Relaxed crystal structures

Ba9Ge4O (I4/m), relaxed in r2SCAN:
{"group": "I4/m", "cell": {"a": 13.491, "c": 5.591}, "sites": [["Ba", "2a", 0, 0, 0], ["Ba", "8h", 0.1204, 0.3543, 0], ["Ba", "8h", 0.3289, 0.607, 0], ["Ge", "8h", 0.0993, 0.7559, 0], ["O", "2b", 0, 0, 0.5]]}
